Relaxed structures: Fd-3m C(100) on I-42m Cu2ZnGeSe4(001)

5 cells of C(100) on 1 of Cu2ZnGeSe4(001), with [031] along [100]; the film is strained by −1.2% and −1.2% in the plane and +0.3% along its normal. The learned potential PET-MAD placed the film on the substrate, for up to three pairs of terminations. DFT then relaxed up to 6 Å on each side of the interface, with the rest of the substrate held and the rest of the film rigid, and the same atoms of each slab alone.

The strained slab of Fd-3m C(100) alone (C80H10), relaxed in r2SCAN+rVV10:
90
Lattice="5.5615 0 0 0 5.5615 0 0 0 28" pbc="T T F"
C 4.264 1.746 6.799
C 1.43 0.328 6.991
C 1.296 3.019 6.995
C 2.533 3.625 6.99
C 0.193 5.278 7.006
C 4.712 0.621 7.623
C 3.551 2.711 7.637
C 1.366 1.677 7.682
C 0.327 3.941 7.684
C 2.399 4.961 7.679
C 4.705 3.362 8.517
C 3.581 5.546 8.513
C 0.234 1.207 8.626
C 2.496 2.147 8.633
C 1.361 4.455 8.722
C 4.136 4.452 9.433
C 0.793 0.03 9.527
C 3.04 1.08 9.491
C 5.233 2.262 9.487
C 1.923 3.314 9.532
C 1.917 0.555 10.399
C 4.138 1.67 10.383
C 0.796 2.783 10.398
C 3.038 3.888 10.381
C 5.243 5.015 10.378
C 4.696 0.558 11.278
C 1.359 1.671 11.278
C 3.584 2.783 11.278
C 0.247 3.895 11.278
C 2.471 5.008 11.278
C 3.584 0.002 12.171
C 0.247 1.115 12.171
C 2.471 2.227 12.171
C 4.696 3.339 12.171
C 1.359 4.451 12.171
C 0.803 0.002 13.063
C 3.028 1.115 13.063
C 5.252 2.227 13.063
C 1.915 3.339 13.063
C 4.14 4.451 13.063
C 1.915 0.558 13.956
C 4.14 1.671 13.956
C 0.803 2.783 13.956
C 3.028 3.895 13.956
C 5.252 5.008 13.956
C 4.696 0.558 14.848
C 1.359 1.671 14.848
C 3.584 2.783 14.848
C 0.247 3.895 14.848
C 2.471 5.008 14.848
C 3.584 0.002 15.741
C 0.247 1.115 15.741
C 2.471 2.227 15.741
C 4.696 3.339 15.741
C 1.359 4.451 15.741
C 0.803 0.002 16.629
C 3.027 1.114 16.629
C 5.252 2.227 16.629
C 1.915 3.339 16.629
C 4.14 4.451 16.629
C 1.915 0.558 17.52
C 4.14 1.671 17.52
C 0.803 2.783 17.52
C 3.027 3.895 17.52
C 5.252 5.007 17.52
C 4.694 0.557 18.406
C 1.357 1.67 18.406
C 3.582 2.782 18.406
C 0.245 3.894 18.406
C 2.469 5.007 18.406
C 3.579 0.001 19.307
C 0.242 1.113 19.307
C 2.467 2.225 19.307
C 4.691 3.337 19.307
C 1.355 4.45 19.307
C 0.934 0.069 20.145
C 3.159 1.181 20.145
C 5.383 2.293 20.145
C 2.047 3.406 20.145
C 4.271 4.518 20.145
H 1.836 0.516 20.392
H 4.061 1.628 20.392
H 0.724 2.74 20.392
H 2.949 3.853 20.392
H 5.173 4.965 20.392
H 2.819 1.009 21.168
H 5.043 2.122 21.168
H 1.707 3.234 21.168
H 3.931 4.346 21.168
H 0.594 5.459 21.168
